Relaxed structures: Pm-3m HoHg(100) on Fm-3m BaTe(100)

9 cells of HoHg(100) on 5 of BaTe(100), with [001] along [01-3]; the film is strained by +1.1% and +1.1% in the plane and −1.3% along its normal. The learned potential PET-MAD placed the film on the substrate, for up to three pairs of terminations. DFT then relaxed up to 6 Å on each side of the interface, with the rest of the substrate held and the rest of the film rigid, and the same atoms of each slab alone.

The interface (30 Ba, 36 Hg, 36 Ho and 30 Te atoms), relaxed in r2SCAN+rVV10:
132
Lattice="4.9642 9.9285 0 -9.9285 4.9642 0 0 0 48" pbc="T T F"
Ba -2.476 2.485 7.444
Te -9.924 4.969 7.364
Te -4.959 4.969 7.364
Te 0.005 4.969 7.364
Ba -7.44 7.449 7.444
Ba -2.476 7.449 7.444
Ba 2.488 7.449 7.444
Te -4.959 9.933 7.364
Te 0.005 9.933 7.364
Ba -2.476 12.414 7.444
Ba -9.922 4.97 10.845
Ba -4.958 4.97 10.845
Ba 0.006 4.97 10.845
Ba -4.958 9.934 10.845
Ba 0.007 9.934 10.845
Te -2.478 2.489 10.866
Te -7.443 7.453 10.866
Te -2.478 7.453 10.866
Te 2.486 7.453 10.866
Te -2.478 12.417 10.866
Te 0 0 14.367
Ba -2.482 2.482 14.367
Te -4.964 4.964 14.367
Te 0 4.964 14.367
Ba -7.446 7.446 14.367
Ba -2.482 7.446 14.367
Ba 2.482 7.446 14.367
Te -4.964 9.928 14.367
Te 0 9.928 14.367
Ba -2.482 12.411 14.367
Ba 0 0 17.877
Te -2.482 2.482 17.877
Ba -4.964 4.964 17.877
Ba 0 4.964 17.877
Te -7.446 7.446 17.877
Te -2.482 7.446 17.877
Te 2.482 7.446 17.877
Ba -4.964 9.928 17.877
Ba 0 9.928 17.877
Te -2.482 12.411 17.877
Ba 2.479 7.445 21.296
Ba -2.48 2.49 21.391
Te -4.965 4.963 21.398
Te 0.011 4.986 21.384
Ba -7.452 7.435 21.378
Ba -2.497 7.45 21.387
Te -4.989 9.944 21.388
Te 0.019 9.912 21.377
Te 4.943 9.906 21.38
Ba -2.477 12.406 21.383
Ba 0.001 0.055 24.78
Ba 0.01 4.915 24.785
Ba -4.971 4.959 24.836
Ba -4.931 9.928 24.796
Ba -0.069 9.918 24.771
Te -7.486 7.461 24.934
Te -2.456 2.452 24.998
Te -2.466 7.481 24.977
Te -2.507 12.376 24.954
Te 2.485 7.477 25.863
Ho -8.066 6.782 27.935
Ho -1.74 11.84 27.945
Ho -1.827 3.294 27.967
Ho -3.213 8.151 27.96
Ho 0.092 6.83 28.106
Ho 1.829 9.924 28.079
Ho -6.753 10.089 28.134
Ho -5.04 13.147 28.116
Ho -4.952 5.039 28.512
Hg -0.636 0.915 29.496
Hg 0.673 4.176 29.517
Hg -0.823 9.348 29.481
Hg -4.092 10.655 29.522
Hg -4.18 2.374 29.633
Hg -7.608 4.258 29.638
Hg -2.299 5.814 29.657
Hg -5.736 7.687 29.657
Hg 2.486 7.528 29.91
Ho -1.649 3.329 31.515
Ho -8.255 6.738 31.51
Ho -3.245 8.337 31.513
Ho -1.689 11.656 31.511
Ho -4.956 5.028 31.612
Ho 0.003 6.686 31.571
Ho -6.6 9.994 31.578
Ho 1.66 10.014 31.564
Ho -4.941 13.318 31.573
Hg -0.815 0.898 33.292
Hg -4.125 2.553 33.292
Hg -7.434 4.208 33.292
Hg 0.839 4.208 33.292
Hg -2.47 5.862 33.292
Hg -5.78 7.517 33.292
Hg 2.494 7.517 33.292
Hg -0.815 9.172 33.292
Hg -4.125 10.827 33.292
Ho -1.643 3.38 35.097
Ho -4.952 5.035 35.097
Ho -8.262 6.69 35.097
Ho 0.012 6.69 35.097
Ho -3.298 8.345 35.097
Ho -6.607 9.999 35.097
Ho 1.667 9.999 35.097
Ho -1.643 11.654 35.097
Ho -4.952 13.309 35.097
Hg -0.813 0.905 36.943
Hg -4.122 2.559 36.943
Hg -7.432 4.214 36.943
Hg 0.842 4.214 36.943
Hg -2.468 5.869 36.943
Hg -5.777 7.524 36.943
Hg 2.497 7.524 36.943
Hg -0.813 9.178 36.943
Hg -4.122 10.833 36.943
Ho -1.643 3.376 38.811
Ho -4.952 5.03 38.811
Ho -8.262 6.685 38.811
Ho 0.012 6.685 38.811
Ho -3.298 8.34 38.811
Ho -6.607 9.995 38.811
Ho 1.667 9.995 38.811
Ho -1.643 11.649 38.811
Ho -4.952 13.304 38.811
Hg -0.817 0.891 40.457
Hg -4.127 2.546 40.457
Hg -7.436 4.201 40.457
Hg 0.838 4.201 40.457
Hg -2.472 5.855 40.457
Hg -5.781 7.51 40.457
Hg 2.493 7.51 40.457
Hg -0.817 9.165 40.457
Hg -4.127 10.819 40.457

The strained slab of Pm-3m HoHg(100) alone (36 Hg and 36 Ho atoms), relaxed in r2SCAN+rVV10:
72
Lattice="4.9642 9.9285 0 -9.9285 4.9642 0 0 0 25.92" pbc="T T F"
Ho -1.646 3.385 6.916
Ho -4.957 5.04 6.916
Ho -8.267 6.695 6.916
Ho 0.01 6.696 6.916
Ho -3.301 8.35 6.916
Ho -6.611 10.005 6.916
Ho 1.665 10.005 6.916
Ho -1.645 11.661 6.916
Ho -4.956 13.316 6.916
Hg -0.819 0.904 8.421
Hg -4.128 2.559 8.416
Hg -7.438 4.213 8.417
Hg 0.836 4.213 8.415
Hg -2.473 5.868 8.412
Hg -5.784 7.523 8.413
Hg 2.491 7.523 8.417
Hg -0.818 9.178 8.413
Hg -4.128 10.833 8.412
Ho -1.646 3.386 10.366
Ho -4.955 5.041 10.366
Ho -8.264 6.696 10.366
Ho 0.007 6.695 10.366
Ho -3.302 8.35 10.365
Ho -6.61 10.005 10.366
Ho 1.662 10.005 10.366
Ho -1.647 11.659 10.366
Ho -4.956 13.314 10.366
Hg -0.819 0.904 12.107
Hg -4.129 2.559 12.107
Hg -7.438 4.213 12.107
Hg 0.835 4.213 12.107
Hg -2.474 5.868 12.107
Hg -5.784 7.523 12.107
Hg 2.49 7.523 12.107
Hg -0.819 9.178 12.107
Hg -4.129 10.832 12.107
Ho -1.647 3.386 13.912
Ho -4.956 5.041 13.912
Ho -8.266 6.696 13.912
Ho 0.008 6.696 13.912
Ho -3.301 8.35 13.912
Ho -6.611 10.005 13.912
Ho 1.663 10.005 13.912
Ho -1.647 11.66 13.912
Ho -4.956 13.314 13.912
Hg -0.817 0.91 15.758
Hg -4.126 2.565 15.758
Hg -7.436 4.22 15.758
Hg 0.838 4.22 15.758
Hg -2.472 5.874 15.758
Hg -5.781 7.529 15.758
Hg 2.493 7.529 15.758
Hg -0.817 9.184 15.758
Hg -4.126 10.839 15.758
Ho -1.647 3.381 17.626
Ho -4.956 5.036 17.626
Ho -8.266 6.691 17.626
Ho 0.008 6.691 17.626
Ho -3.302 8.346 17.626
Ho -6.611 10 17.626
Ho 1.663 10 17.626
Ho -1.647 11.655 17.626
Ho -4.956 13.31 17.626
Hg -0.821 0.897 19.272
Hg -4.13 2.551 19.272
Hg -7.44 4.206 19.272
Hg 0.834 4.206 19.272
Hg -2.476 5.861 19.272
Hg -5.785 7.516 19.272
Hg 2.489 7.516 19.272
Hg -0.821 9.171 19.272
Hg -4.13 10.825 19.272

The interface (30 Ba, 36 Hg, 36 Ho and 30 Te atoms), relaxed in r2SCAN+rVV10:
132
Lattice="4.9642 9.9285 0 -9.9285 4.9642 0 0 0 48" pbc="T T F"
Te -9.924 4.969 7.435
Te -4.959 4.969 7.435
Te 0.005 4.969 7.435
Te -4.959 9.933 7.435
Te 0.005 9.933 7.435
Ba -2.476 2.485 7.514
Ba -7.44 7.449 7.514
Ba -2.476 7.449 7.514
Ba 2.488 7.449 7.514
Ba -2.476 12.414 7.514
Te -2.478 2.489 10.936
Ba -9.922 4.97 10.915
Ba -4.958 4.97 10.915
Ba 0.006 4.97 10.915
Te -7.443 7.453 10.936
Te -2.478 7.453 10.936
Te 2.486 7.453 10.936
Ba -4.958 9.934 10.915
Ba 0.007 9.934 10.915
Te -2.478 12.417 10.936
Te 0 0 14.438
Ba -2.482 2.482 14.438
Te -4.964 4.964 14.438
Te 0 4.964 14.438
Ba -7.446 7.446 14.438
Ba -2.482 7.446 14.438
Ba 2.482 7.446 14.438
Te -4.964 9.928 14.438
Te 0 9.928 14.438
Ba -2.482 12.411 14.438
Ba 0 0 17.948
Te -2.482 2.482 17.948
Ba -4.964 4.964 17.948
Ba 0 4.964 17.948
Te -7.446 7.446 17.948
Te -2.482 7.446 17.948
Te 2.482 7.446 17.948
Ba -4.964 9.928 17.948
Ba 0 9.928 17.948
Te -2.482 12.411 17.948
Ba 2.483 7.443 21.398
Te -0.001 0.011 21.459
Ba -2.497 2.481 21.467
Te 0.003 4.947 21.458
Te -4.964 4.961 21.497
Ba -7.43 7.441 21.469
Ba -2.484 7.428 21.467
Te -4.95 9.927 21.459
Te -0.013 9.923 21.458
Ba -2.479 12.423 21.468
Te 2.484 7.441 24.802
Te -2.513 2.459 24.986
Ba -0.01 4.969 24.951
Te -2.463 7.407 24.986
Te -7.412 7.458 24.992
Ba -4.974 9.911 24.953
Ba 0.01 9.935 24.952
Te -2.498 12.437 24.99
Ba -4.95 14.877 24.954
Ba -4.96 4.958 25.06
Hg 2.505 7.435 27.74
Hg -4.081 2.454 27.791
Hg -7.443 4.092 27.795
Hg -2.447 5.821 27.794
Hg -5.804 7.455 27.798
Hg -0.834 0.904 28.087
Hg 0.882 4.039 28.077
Hg -0.894 9.059 28.085
Hg -4.024 10.775 28.079
Ho -1.678 3.413 29.527
Ho -4.943 4.952 29.514
Ho -8.204 6.497 29.531
Ho 0.066 6.582 29.543
Ho -3.401 8.218 29.533
Ho 1.652 9.873 29.544
Ho -6.571 9.966 29.545
Ho -1.518 11.619 29.531
Ho -4.987 13.251 29.545
Hg -0.815 0.854 31.409
Hg 0.86 4.09 31.41
Hg -0.84 9.081 31.41
Hg -4.077 10.756 31.411
Hg -4.093 2.47 31.458
Hg -7.427 4.107 31.458
Hg -2.456 5.801 31.457
Hg -5.789 7.439 31.457
Hg 2.504 7.437 31.514
Ho -1.632 3.3 33.153
Ho -4.941 4.954 33.153
Ho -8.251 6.609 33.153
Ho 0.023 6.609 33.153
Ho -3.287 8.264 33.153
Ho -6.596 9.918 33.153
Ho 1.678 9.918 33.153
Ho -1.632 11.573 33.153
Ho -4.941 13.228 33.153
Hg -0.805 0.817 34.958
Hg -4.114 2.472 34.958
Hg -7.424 4.127 34.958
Hg 0.85 4.127 34.958
Hg -2.459 5.782 34.958
Hg -5.769 7.436 34.958
Hg 2.505 7.436 34.958
Hg -0.804 9.091 34.958
Hg -4.114 10.746 34.958
Ho -1.631 3.296 36.784
Ho -4.941 4.951 36.784
Ho -8.25 6.605 36.784
Ho 0.024 6.605 36.784
Ho -3.286 8.26 36.784
Ho -6.595 9.915 36.784
Ho 1.679 9.915 36.784
Ho -1.631 11.57 36.784
Ho -4.941 13.224 36.784
Hg -0.805 0.819 38.761
Hg -4.114 2.473 38.761
Hg -7.424 4.128 38.761
Hg 0.85 4.128 38.761
Hg -2.46 5.783 38.761
Hg -5.769 7.438 38.761
Hg 2.505 7.437 38.761
Hg -0.805 9.092 38.761
Hg -4.114 10.747 38.761
Ho -1.631 3.293 40.419
Ho -4.941 4.948 40.419
Ho -8.25 6.603 40.419
Ho 0.024 6.603 40.419
Ho -3.286 8.258 40.419
Ho -6.595 9.912 40.419
Ho 1.678 9.912 40.419
Ho -1.631 11.567 40.419
Ho -4.941 13.222 40.419

The strained slab of Pm-3m HoHg(100) alone (36 Hg and 36 Ho atoms), relaxed in r2SCAN+rVV10:
72
Lattice="4.9642 9.9285 0 -9.9285 4.9642 0 0 0 25.92" pbc="T T F"
Hg -0.801 0.817 6.755
Hg -4.111 2.471 6.754
Hg -7.422 4.126 6.754
Hg 0.854 4.124 6.754
Hg -2.457 5.781 6.754
Hg -5.766 7.437 6.755
Hg 2.509 7.436 6.754
Hg -0.802 9.091 6.754
Hg -4.112 10.746 6.755
Ho -1.629 3.299 8.387
Ho -4.939 4.954 8.386
Ho -8.247 6.608 8.388
Ho 0.026 6.609 8.386
Ho -3.284 8.263 8.387
Ho -6.594 9.919 8.387
Ho 1.681 9.918 8.387
Ho -1.628 11.573 8.387
Ho -4.938 13.227 8.388
Hg -0.803 0.818 10.263
Hg -4.112 2.473 10.262
Hg -7.42 4.128 10.263
Hg 0.853 4.127 10.263
Hg -2.456 5.782 10.262
Hg -5.765 7.437 10.263
Hg 2.507 7.436 10.262
Hg -0.801 9.091 10.262
Hg -4.11 10.746 10.263
Ho -1.629 3.3 12.008
Ho -4.939 4.955 12.008
Ho -8.248 6.609 12.008
Ho 0.026 6.609 12.008
Ho -3.284 8.264 12.008
Ho -6.593 9.919 12.008
Ho 1.681 9.919 12.008
Ho -1.629 11.574 12.008
Ho -4.939 13.229 12.008
Hg -0.802 0.818 13.813
Hg -4.111 2.473 13.813
Hg -7.421 4.127 13.813
Hg 0.853 4.127 13.813
Hg -2.456 5.782 13.813
Hg -5.766 7.437 13.813
Hg 2.508 7.437 13.813
Hg -0.802 9.092 13.813
Hg -4.111 10.746 13.813
Ho -1.628 3.296 15.639
Ho -4.938 4.951 15.639
Ho -8.247 6.606 15.639
Ho 0.027 6.606 15.639
Ho -3.283 8.261 15.639
Ho -6.592 9.915 15.639
Ho 1.681 9.915 15.639
Ho -1.628 11.57 15.639
Ho -4.938 13.225 15.639
Hg -0.802 0.819 17.616
Hg -4.111 2.474 17.616
Hg -7.421 4.128 17.616
Hg 0.853 4.128 17.616
Hg -2.457 5.783 17.616
Hg -5.766 7.438 17.616
Hg 2.508 7.438 17.616
Hg -0.802 9.093 17.616
Hg -4.111 10.747 17.616
Ho -1.628 3.294 19.274
Ho -4.938 4.949 19.274
Ho -8.247 6.603 19.274
Ho 0.027 6.603 19.274
Ho -3.283 8.258 19.274
Ho -6.592 9.913 19.274
Ho 1.681 9.913 19.274
Ho -1.628 11.568 19.274
Ho -4.938 13.222 19.274
